Relaxed structures: Fm-3m LiBr(110) on Fd-3m La2Zr2O7(110)

4 cells of LiBr(110) on 1 of La2Zr2O7(110), with [1-10] along [1-10]; the film is strained by −0.9% and −0.9% in the plane and +0.7% along its normal. The learned potential PET-MAD placed the film on the substrate, for up to three pairs of terminations. DFT then relaxed up to 6 Å on each side of the interface, with the rest of the substrate held and the rest of the film rigid, and the same atoms of each slab alone.

The interface (40 Br, 20 La, 40 Li, 70 O and 20 Zr atoms), relaxed in r2SCAN+rVV10:
190
Lattice="7.6252 0 0 0 10.7837 0 0 0 51.84" pbc="T T F"
O 1.7 8.136 6.56
O 5.925 8.134 6.565
La 3.809 9.623 6.788
Zr 0 9.255 6.885
O 1.493 0.008 7.112
O 6.132 0.007 7.111
O 3.814 0.68 8.433
O 3.813 5.228 8.643
La 1.927 6.744 8.565
La 5.697 6.744 8.56
O 3.81 8.34 8.599
Zr 1.81 1.202 8.728
Zr 5.815 1.199 8.728
O 0 2.134 8.654
O 0 5.549 8.712
O 0.003 8.571 8.718
O 2.254 2.711 10.105
O 5.368 2.712 10.101
O 1.597 10.747 10.251
O 6.027 10.748 10.252
Zr 3.811 4.118 10.411
La 7.624 4.053 10.405
La 3.812 9.314 10.641
Zr 0 9.361 10.631
O 2.242 5.39 10.915
O 5.381 5.387 10.92
O 1.597 8.108 10.893
O 6.028 8.105 10.888
O 3.813 0 12.45
La 1.906 1.348 12.45
La 5.719 1.348 12.45
O 0 2.696 12.45
O 3.813 3.158 12.45
O 0 5.854 12.45
Zr 1.906 6.74 12.45
Zr 5.719 6.74 12.45
O 3.813 7.626 12.45
O 0 10.322 12.45
O 2.233 5.392 14.03
O 5.392 5.392 14.03
O 1.579 8.088 14.03
O 6.046 8.088 14.03
La 0 4.044 14.357
Zr 3.813 4.044 14.357
Zr 0 9.436 14.357
La 3.813 9.436 14.357
O 1.579 0 14.684
O 6.046 0 14.684
O 2.233 2.696 14.684
O 5.392 2.696 14.684
O 3.813 0.462 16.263
Zr 1.906 1.348 16.263
Zr 5.719 1.348 16.263
O 0 2.234 16.263
O 3.813 4.93 16.263
O 0 5.392 16.263
La 1.906 6.74 16.263
La 5.719 6.74 16.263
O 3.813 8.088 16.263
O 0 8.55 16.263
O 1.579 0 17.843
O 6.046 0 17.843
O 2.233 2.696 17.843
O 5.392 2.696 17.843
La 0 4.044 18.169
Zr 3.813 4.044 18.169
Zr 0 9.436 18.169
La 3.813 9.436 18.169
O 2.233 5.392 18.496
O 5.392 5.392 18.496
O 1.579 8.088 18.496
O 6.046 8.088 18.496
O 3.813 0 20.076
La 1.906 1.348 20.076
La 5.719 1.348 20.076
O 0 2.696 20.076
O 3.813 3.158 20.076
O 0 5.854 20.076
Zr 1.906 6.74 20.076
Zr 5.719 6.74 20.076
O 3.813 7.626 20.076
O 0 10.322 20.076
O 2.249 5.417 21.634
O 5.376 5.412 21.632
O 1.578 8.115 21.637
O 6.051 8.121 21.62
La 3.818 9.273 21.873
Zr 0.001 9.386 21.934
Zr 3.815 4.114 22.09
La 7.616 4.088 22.076
O 1.652 10.775 22.249
O 2.208 2.738 22.323
O 5.408 2.731 22.35
O 5.979 10.766 22.282
Zr 1.822 1.286 23.753
Zr 5.804 1.268 23.791
O 7.621 5.526 23.838
O 7.609 8.491 23.845
O 0.001 2.177 23.932
O 3.807 5.175 23.886
La 1.934 6.692 23.988
La 5.684 6.69 24.024
O 3.813 8.322 23.965
O 3.806 1.031 24.323
O 1.509 10.627 25.128
O 6.142 10.667 25.219
Zr 7.604 9.251 25.655
La 3.7 9.743 25.761
O 5.993 8.029 26.112
O 1.682 8.072 26.088
Br 1.626 4.815 27.701
Br 5.453 4.826 27.702
Li 1.686 7.343 27.763
Li 5.694 7.353 27.773
Br 1.549 10.722 28.161
Br 5.361 10.761 28.229
Li 1.571 2.43 28.396
Li 5.417 2.457 28.425
Li 3.541 5.097 29.549
Br 3.596 7.747 29.533
Li 7.361 5.078 29.614
Br 7.407 7.747 29.684
Li 3.476 10.467 29.946
Li 7.314 10.462 29.954
Br 3.488 2.484 30.063
Br 7.319 2.469 30.08
Br 1.616 5.171 31.796
Br 5.422 5.167 31.791
Li 1.598 7.769 31.807
Li 5.432 7.768 31.774
Li 1.607 2.51 31.93
Li 5.406 2.499 31.925
Br 1.613 10.455 31.861
Br 5.419 10.454 31.87
Br 3.513 2.426 33.759
Br 7.326 2.426 33.759
Li 3.513 5.122 33.759
Li 7.326 5.122 33.759
Br 3.513 7.818 33.759
Br 7.326 7.818 33.759
Li 3.513 10.514 33.759
Li 7.326 10.514 33.759
Li 1.607 2.426 35.696
Li 5.419 2.426 35.696
Br 1.607 5.122 35.696
Br 5.419 5.122 35.696
Li 1.607 7.818 35.696
Li 5.419 7.818 35.696
Br 1.607 10.514 35.696
Br 5.419 10.514 35.696
Br 3.513 2.426 37.633
Br 7.326 2.426 37.633
Li 3.513 5.122 37.633
Li 7.326 5.122 37.633
Br 3.513 7.818 37.633
Br 7.326 7.818 37.633
Li 3.513 10.514 37.633
Li 7.326 10.514 37.633
Li 1.607 2.426 39.57
Li 5.419 2.426 39.57
Br 1.607 5.122 39.57
Br 5.419 5.122 39.57
Li 1.607 7.818 39.57
Li 5.419 7.818 39.57
Br 1.607 10.514 39.57
Br 5.419 10.514 39.57
Li 3.514 5.128 41.406
Li 7.326 5.128 41.406
Li 3.514 10.52 41.406
Li 7.326 10.52 41.406
Br 3.512 2.428 41.492
Br 7.325 2.428 41.492
Br 3.512 7.82 41.492
Br 7.325 7.82 41.492
Br 1.61 5.122 43.379
Br 5.423 5.122 43.379
Br 1.61 10.514 43.379
Br 5.423 10.514 43.379
Li 1.619 2.43 43.604
Li 5.431 2.43 43.604
Li 1.619 7.822 43.604
Li 5.431 7.822 43.604
Li 3.516 5.12 45.021
Li 7.329 5.12 45.021
Li 3.516 10.512 45.021
Li 7.329 10.512 45.021
Br 3.522 2.42 45.396
Br 7.334 2.42 45.396
Br 3.522 7.812 45.396
Br 7.334 7.812 45.396

The strained slab of Fm-3m LiBr(110) alone (40 Br and 40 Li atoms), relaxed in r2SCAN+rVV10:
80
Lattice="7.6252 0 0 0 10.7837 0 0 0 30.72" pbc="T T F"
Br 1.594 5.146 6.628
Br 5.406 5.146 6.628
Br 1.594 10.538 6.628
Br 5.406 10.538 6.628
Li 1.591 2.45 7.002
Li 5.404 2.45 7.002
Li 1.591 7.842 7.002
Li 5.404 7.842 7.002
Li 3.501 5.154 8.421
Li 7.314 5.154 8.421
Li 3.501 10.546 8.421
Li 7.314 10.546 8.421
Br 3.498 2.456 8.646
Br 7.311 2.456 8.646
Br 3.498 7.848 8.646
Br 7.311 7.848 8.646
Br 1.592 5.15 10.533
Br 5.405 5.15 10.533
Br 1.592 10.542 10.533
Br 5.405 10.542 10.533
Li 1.594 2.459 10.615
Li 5.406 2.459 10.615
Li 1.594 7.851 10.615
Li 5.406 7.851 10.615
Br 3.499 2.455 12.454
Br 7.312 2.455 12.454
Li 3.499 5.151 12.454
Li 7.312 5.151 12.454
Br 3.499 7.847 12.454
Br 7.312 7.847 12.454
Li 3.499 10.543 12.454
Li 7.312 10.543 12.454
Li 1.593 2.455 14.392
Li 5.406 2.455 14.392
Br 1.593 5.151 14.392
Br 5.406 5.151 14.392
Li 1.593 7.847 14.392
Li 5.406 7.847 14.392
Br 1.593 10.543 14.392
Br 5.406 10.543 14.392
Br 3.499 2.455 16.329
Br 7.312 2.455 16.329
Li 3.499 5.151 16.329
Li 7.312 5.151 16.329
Br 3.499 7.847 16.329
Br 7.312 7.847 16.329
Li 3.499 10.543 16.329
Li 7.312 10.543 16.329
Li 1.593 2.455 18.266
Li 5.406 2.455 18.266
Br 1.593 5.151 18.266
Br 5.406 5.151 18.266
Li 1.593 7.847 18.266
Li 5.406 7.847 18.266
Br 1.593 10.543 18.266
Br 5.406 10.543 18.266
Li 3.5 5.157 20.102
Li 7.313 5.157 20.102
Li 3.5 10.549 20.102
Li 7.313 10.549 20.102
Br 3.499 2.457 20.188
Br 7.312 2.457 20.188
Br 3.499 7.849 20.188
Br 7.312 7.849 20.188
Br 1.597 5.151 22.075
Br 5.41 5.151 22.075
Br 1.597 10.543 22.075
Br 5.41 10.543 22.075
Li 1.605 2.459 22.299
Li 5.418 2.459 22.299
Li 1.605 7.851 22.299
Li 5.418 7.851 22.299
Li 3.503 5.149 23.717
Li 7.315 5.149 23.717
Li 3.503 10.541 23.717
Li 7.315 10.541 23.717
Br 3.508 2.449 24.092
Br 7.321 2.449 24.092
Br 3.508 7.841 24.092
Br 7.321 7.841 24.092
